Relaxed crystal structures

Rb3NbTe4 (I-43m), relaxed in r2SCAN+rVV10:
{"group": "I-43m", "cell": {"a": 8.732}, "sites": [["Nb", "2a", 0, 0, 0], ["Rb", "6b", 0, 0.5, 0.5], ["Te", "8c", 0.1741, 0.1741, 0.1741]]}

K3NbTe4 (I-43m), relaxed in r2SCAN+rVV10:
{"group": "I-43m", "cell": {"a": 8.455}, "sites": [["Nb", "2a", 0, 0, 0], ["K", "6b", 0, 0.5, 0.5], ["Te", "8c", 0.1798, 0.1798, 0.1798]]}

Cs4SiTe4 (P-43m), relaxed in r2SCAN+rVV10:
{"group": "P-43m", "cell": {"a": 7.452}, "sites": [["Si", "1a", 0, 0, 0], ["Te", "4e", 0.1969, 0.1969, 0.1969], ["Cs", "4e", 0.71, 0.71, 0.71]]}

Li3NbTe4 (P-43m), relaxed in r2SCAN+rVV10:
{"group": "P-43m", "cell": {"a": 6.517}, "sites": [["Nb", "1a", 0, 0, 0], ["Li", "3d", 0.5, 0, 0], ["Te", "4e", 0.2329, 0.2329, 0.2329]]}

Fr2Te (Fm-3m), relaxed in r2SCAN:
{"group": "Fm-3m", "cell": {"a": 9.115}, "sites": [["Te", "4a", 0, 0, 0], ["Fr", "8c", 0.25, 0.25, 0.25]]}
